Relaxed structures: Pnma SrSnO3(001) on R3m BaTiO3(11-20)

1 cell of SrSnO3(001) on 2 of BaTiO3(11-20), with [100] along [1-102]; the film is strained by −0.8% and −1.1% in the plane and +0.8% along its normal. The learned potential PET-MAD placed the film on the substrate, for up to three pairs of terminations. DFT then relaxed up to 6 Å on each side of the interface, with the rest of the substrate held and the rest of the film rigid, and the same atoms of each slab alone.

The interface (14 Ba, 84 O, 14 Sn, 14 Sr and 14 Ti atoms), relaxed in r2SCAN+rVV10:
140
Lattice="0.0153 5.6645 0 -8.0031 0 0 0 0 53.76" pbc="T T F"
O -6.028 4.232 7.247
O -2.026 4.232 7.247
Ba -4.006 5.642 8.279
Ba -0.004 5.642 8.279
O -4.043 2.667 8.422
O -0.041 2.667 8.422
Ti -5.999 3.031 8.502
Ti -1.997 3.031 8.502
O -6.046 1.244 9.762
O -2.044 1.244 9.762
O -6.033 4.158 9.913
O -2.031 4.158 9.913
Ti -5.945 0.079 11.22
Ti -1.943 0.079 11.22
O -4.062 5.612 11.224
O -0.061 5.612 11.224
Ba -3.997 2.823 11.277
Ba 0.005 2.823 11.277
O -6.042 1.338 12.641
O -2.04 1.338 12.641
O -6.034 4.17 12.677
O -2.033 4.17 12.677
O -4.062 2.771 14.072
O -0.06 2.771 14.072
Ti -5.956 2.886 14.072
Ti -1.955 2.886 14.072
Ba -3.989 5.661 14.072
Ba 0.013 5.661 14.072
O -6.042 1.338 15.503
O -2.04 1.338 15.503
O -6.034 4.17 15.468
O -2.033 4.17 15.468
Ti -5.964 0.054 16.899
Ti -1.962 0.054 16.899
Ba -3.997 2.829 16.899
Ba 0.005 2.829 16.899
O -4.054 5.604 16.899
O -0.053 5.604 16.899
O -6.042 1.338 18.295
O -2.04 1.338 18.295
O -6.034 4.17 18.33
O -2.033 4.17 18.33
O -4.062 2.771 19.726
O -0.06 2.771 19.726
Ti -5.956 2.886 19.726
Ti -1.955 2.886 19.726
Ba -3.989 5.661 19.726
Ba 0.013 5.661 19.726
O -6.032 4.17 21.116
O -2.035 4.17 21.116
O -6.04 1.335 21.161
O -2.046 1.335 21.161
Ba -3.991 2.83 22.547
O -0.061 5.613 22.529
Ti -5.955 0.043 22.552
Ti -1.947 0.044 22.55
Ba 0.008 2.827 22.557
O -4.064 5.611 22.563
O -6.057 1.34 23.958
O -2.024 1.338 23.958
O -6.06 4.175 23.967
O -2.011 4.173 23.97
Ba -4.007 0.005 25.343
O -4.066 2.803 25.311
Ba 0.013 5.651 25.329
Ti -5.916 2.86 25.387
Ti -1.954 2.86 25.395
O -0.08 2.781 25.462
O -5.951 4.198 26.739
O -2.123 4.196 26.74
O -5.918 1.484 26.849
O -2.172 1.485 26.849
O -0.034 0.056 27.981
Sr -0.01 2.744 28.137
Sr -4.011 2.845 28.142
Sn -6.036 5.631 28.243
Sn -2.003 5.631 28.242
O -4.021 5.561 28.478
O -6.31 4.065 29.514
O -1.738 4.059 29.51
O -6.247 1.235 29.826
O -1.822 1.231 29.829
O -4.026 2.773 30.68
Sr -4.034 0.109 31.094
Sn -6.022 2.821 31.1
Sn -2.03 2.82 31.101
Sr -0.018 5.536 31.052
O -0.024 2.849 31.488
O -5.733 4.411 32.36
O -2.31 4.413 32.358
O -5.74 1.575 32.705
O -2.318 1.577 32.706
O -0.032 0.056 33.567
Sr -4.028 2.952 33.947
Sr -0.024 2.678 33.989
Sn -6.019 5.648 33.969
Sn -2.017 5.646 33.968
O -4.018 5.578 34.368
O -6.312 4.056 35.231
O -1.731 4.052 35.23
O -6.318 1.224 35.587
O -1.743 1.221 35.588
O -4.026 2.753 36.449
Sr -0.016 5.511 36.829
Sr -4.037 0.119 36.871
Sn -6.027 2.816 36.85
Sn -2.025 2.815 36.851
O -0.025 2.882 37.25
O -5.738 4.41 38.112
O -2.309 4.412 38.111
O -5.74 1.575 38.468
O -2.318 1.577 38.47
O -0.032 0.056 39.331
Sr -4.028 2.952 39.711
Sn -6.019 5.648 39.733
Sn -2.017 5.646 39.732
Sr -0.024 2.678 39.753
O -4.018 5.578 40.132
O -6.312 4.056 40.995
O -1.731 4.052 40.994
O -6.318 1.224 41.35
O -1.743 1.221 41.352
O -4.026 2.714 42.214
Sr -4.034 0.169 42.561
Sn -6.025 2.818 42.629
Sn -2.027 2.817 42.63
Sr -0.017 5.532 42.594
O -0.024 2.92 43.046
O -5.765 4.536 43.689
O -2.275 4.538 43.688
O -5.787 1.637 44.335
O -2.271 1.637 44.336
O -0.032 0.282 45.322
Sn -5.963 5.546 45.414
Sn -2.076 5.546 45.415
Sr -0.023 2.815 45.571
Sr -4.026 2.838 45.819
O -4.034 0.312 45.986
O -6.1 3.939 46.507
O -1.947 3.937 46.508

The strained slab of Pnma SrSnO3(001) alone (42 O, 14 Sn and 14 Sr atoms), relaxed in r2SCAN+rVV10:
70
Lattice="0.0153 5.6645 0 -8.0031 0 0 0 0 33.6" pbc="T T F"
O -5.949 1.679 7.142
O -2.113 1.68 7.142
O -0.018 5.354 7.681
Sr -0.027 2.791 7.792
Sr -4.029 2.817 8.069
Sn -6.09 0.084 8.241
Sn -1.979 0.084 8.241
O -4.019 5.361 8.343
O -6.273 3.99 9.307
O -1.773 3.99 9.308
O -6.279 1.089 9.965
O -1.784 1.089 9.965
O -4.027 2.714 10.601
Sn -6.029 2.812 11.014
Sn -2.024 2.811 11.014
Sr -4.034 0.098 11.059
Sr -0.017 5.46 11.085
O -0.025 2.917 11.433
O -5.735 4.399 12.294
O -2.308 4.4 12.293
O -5.741 1.585 12.658
O -2.318 1.587 12.659
O -0.032 0.065 13.52
Sr -0.024 2.688 13.942
Sr -4.028 2.962 13.9
Sn -6.019 5.657 13.922
Sn -2.017 5.656 13.921
O -4.019 5.588 14.321
O -6.312 4.066 15.184
O -1.731 4.062 15.183
O -6.318 1.234 15.54
O -1.744 1.231 15.541
O -4.026 2.763 16.402
Sr -4.037 0.129 16.824
Sn -6.027 2.826 16.803
Sn -2.026 2.825 16.804
Sr -0.017 5.521 16.782
O -0.025 2.892 17.203
O -5.738 4.42 18.065
O -2.309 4.422 18.064
O -5.741 1.585 18.421
O -2.318 1.587 18.423
O -0.032 0.065 19.283
Sr -0.024 2.688 19.706
Sr -4.028 2.962 19.664
Sn -6.019 5.657 19.686
Sn -2.017 5.656 19.685
O -4.019 5.588 20.085
O -6.312 4.066 20.948
O -1.731 4.062 20.947
O -6.318 1.234 21.303
O -1.744 1.231 21.305
O -4.026 2.724 22.167
Sr -4.034 0.178 22.514
Sr -0.017 5.542 22.547
Sn -6.025 2.828 22.582
Sn -2.027 2.827 22.582
O -0.025 2.929 22.999
O -5.765 4.546 23.642
O -2.275 4.548 23.641
O -5.787 1.646 24.287
O -2.272 1.647 24.289
O -0.032 0.291 25.275
Sn -5.963 5.556 25.367
Sn -2.077 5.556 25.368
Sr -0.024 2.825 25.523
Sr -4.026 2.848 25.772
O -4.035 0.322 25.939
O -6.1 3.949 26.46
O -1.947 3.947 26.461

The interface (14 Ba, 84 O, 14 Sn, 14 Sr and 14 Ti atoms), relaxed in r2SCAN+rVV10:
140
Lattice="0.0153 5.6645 0 -8.0031 0 0 0 0 53.76" pbc="T T F"
O -6.028 4.232 7.171
O -2.026 4.232 7.171
Ba -4.006 5.642 8.203
Ba -0.004 5.642 8.203
O -4.043 2.667 8.347
O -0.041 2.667 8.347
Ti -5.999 3.031 8.426
Ti -1.997 3.031 8.426
O -6.046 1.244 9.687
O -2.044 1.244 9.687
O -6.033 4.158 9.838
O -2.031 4.158 9.838
Ti -5.945 0.079 11.145
Ti -1.943 0.079 11.145
O -4.062 5.612 11.148
O -0.061 5.612 11.148
Ba -3.997 2.823 11.201
Ba 0.005 2.823 11.201
O -6.042 1.338 12.566
O -2.04 1.338 12.566
O -6.034 4.17 12.601
O -2.033 4.17 12.601
O -4.062 2.771 13.997
O -0.06 2.771 13.997
Ti -5.956 2.886 13.997
Ti -1.955 2.886 13.997
Ba -3.989 5.661 13.997
Ba 0.013 5.661 13.997
O -6.042 1.338 15.428
O -2.04 1.338 15.428
O -6.034 4.17 15.393
O -2.033 4.17 15.393
Ti -5.964 0.054 16.824
Ti -1.962 0.054 16.824
Ba -3.997 2.829 16.824
Ba 0.005 2.829 16.824
O -4.054 5.604 16.824
O -0.053 5.604 16.824
O -6.042 1.338 18.22
O -2.04 1.338 18.22
O -6.034 4.17 18.255
O -2.033 4.17 18.255
O -4.062 2.771 19.651
O -0.06 2.771 19.651
Ti -5.956 2.886 19.651
Ti -1.955 2.886 19.651
Ba -3.989 5.661 19.651
Ba 0.013 5.661 19.651
O -6.037 4.167 21.046
O -2.03 4.167 21.047
O -6.047 1.333 21.078
O -2.039 1.333 21.078
Ti -5.949 0.05 22.473
Ti -1.954 0.049 22.473
Ba -7.992 2.832 22.473
Ba -3.993 2.834 22.484
O -4.062 5.61 22.453
O -0.062 5.615 22.486
O -6.018 1.357 23.859
O -2.061 1.356 23.857
O -6.022 4.19 23.925
O -2.052 4.189 23.922
O -0.065 2.781 25.24
Ti -5.953 2.841 25.327
Ti -1.91 2.839 25.318
Ba 0.011 5.639 25.262
Ba -3.988 5.655 25.25
O -4.082 2.814 25.391
O -6.131 1.396 26.654
O -1.966 1.398 26.655
O -6.165 4.106 26.779
O -1.903 4.111 26.777
O -4.02 5.526 27.905
Sr -0.008 2.754 28.066
Sr -4.008 2.866 28.06
Sn -6.002 5.661 28.162
Sn -2.034 5.66 28.163
O -0.033 0.034 28.398
O -5.742 1.564 29.432
O -2.315 1.554 29.442
O -5.818 4.394 29.749
O -2.23 4.387 29.744
O -0.023 2.843 30.602
Sr -4.033 0.084 30.974
Sn -6.03 2.805 31.022
Sn -2.019 2.804 31.024
Sr -0.017 5.513 31.014
O -4.025 2.778 31.408
O -6.318 1.213 32.28
O -1.739 1.213 32.282
O -6.312 4.05 32.626
O -1.732 4.048 32.628
O -4.018 5.569 33.488
Sr -0.022 2.673 33.869
Sr -4.026 2.947 33.911
Sn -6.018 5.642 33.89
Sn -2.017 5.643 33.89
O -0.031 0.047 34.289
O -5.74 1.569 35.153
O -2.319 1.573 35.151
O -5.735 4.401 35.508
O -2.306 4.404 35.509
O -0.023 2.872 36.37
Sr -4.033 0.114 36.751
Sn -6.026 2.809 36.772
Sn -2.024 2.81 36.773
Sr -0.013 5.505 36.792
O -4.025 2.743 37.172
O -6.315 1.215 38.033
O -1.74 1.213 38.032
O -6.312 4.05 38.39
O -1.732 4.048 38.392
O -4.018 5.569 39.252
Sr -0.022 2.673 39.633
Sr -4.026 2.947 39.674
Sn -6.018 5.642 39.654
Sn -2.017 5.643 39.654
O -0.031 0.047 40.053
O -5.74 1.569 40.916
O -2.319 1.573 40.915
O -5.735 4.401 41.272
O -2.306 4.404 41.273
O -0.035 2.762 42.108
Sr -4.025 0.104 42.522
Sn -6.035 2.798 42.541
Sr -7.982 5.584 42.504
Sn -2.015 2.831 42.554
O -4.025 2.817 42.958
O -1.835 1.112 43.599
O -6.527 4.17 43.887
O -6.199 1.338 44.066
O -1.741 4.008 44.347
O -4.011 5.534 45.136
Sn -1.966 0.139 45.346
Sn -6.044 5.363 45.389
Sr -4.005 2.796 45.475
Sr -7.963 2.727 45.703
O -7.98 0.124 45.857
O -2.152 1.708 46.488
O -5.902 3.806 46.584

The strained slab of Pnma SrSnO3(001) alone (42 O, 14 Sn and 14 Sr atoms), relaxed in r2SCAN+rVV10:
70
Lattice="0.0153 5.6645 0 -8.0031 0 0 0 0 33.6" pbc="T T F"
O -6.134 1.816 7.016
O -1.907 3.906 7.075
O -4.063 5.514 7.732
Sr -4.078 2.886 7.878
Sr -0.04 2.832 8.092
Sn -6.004 0.243 8.174
Sn -2.073 5.481 8.201
O -0.034 0.066 8.404
O -2.296 1.605 9.224
O -5.86 4.233 9.459
O -5.593 1.371 9.743
O -2.197 4.502 9.943
O -0.024 2.802 10.62
Sn -6.023 2.817 11.027
Sn -2.031 2.797 11.003
Sr -0.008 5.54 11.028
Sr -4.04 0.019 11.056
O -4.021 2.88 11.429
O -1.792 1.2 12.242
O -6.342 1.269 12.366
O -6.311 4.056 12.641
O -1.731 4.054 12.643
O -4.017 5.576 13.503
Sr -0.021 2.679 13.884
Sr -4.025 2.953 13.926
Sn -6.017 5.648 13.905
Sn -2.016 5.649 13.905
O -0.03 0.053 14.304
O -5.739 1.576 15.168
O -2.318 1.579 15.166
O -5.734 4.407 15.523
O -2.305 4.41 15.524
O -0.023 2.878 16.386
Sr -4.032 0.12 16.766
Sn -6.025 2.816 16.787
Sn -2.023 2.817 16.788
Sr -0.012 5.512 16.808
O -4.024 2.749 17.187
O -6.314 1.221 18.048
O -1.739 1.219 18.047
O -6.311 4.056 18.405
O -1.731 4.054 18.407
O -4.017 5.576 19.267
Sr -0.021 2.679 19.648
Sr -4.025 2.953 19.69
Sn -6.017 5.648 19.669
Sn -2.016 5.649 19.669
O -0.03 0.053 20.068
O -5.739 1.576 20.931
O -2.318 1.579 20.93
O -5.734 4.407 21.287
O -2.305 4.41 21.288
O -0.034 2.768 22.123
Sr -4.024 0.11 22.537
Sr -7.982 5.59 22.52
Sn -6.034 2.804 22.556
Sn -2.014 2.838 22.569
O -4.025 2.823 22.973
O -1.834 1.118 23.615
O -6.527 4.177 23.902
O -6.198 1.345 24.082
O -1.74 4.014 24.362
O -4.011 5.54 25.151
Sn -1.965 0.146 25.361
Sn -6.043 5.369 25.404
Sr -4.004 2.803 25.49
Sr -7.962 2.733 25.718
O -7.979 0.13 25.872
O -2.151 1.714 26.503
O -5.901 3.813 26.599
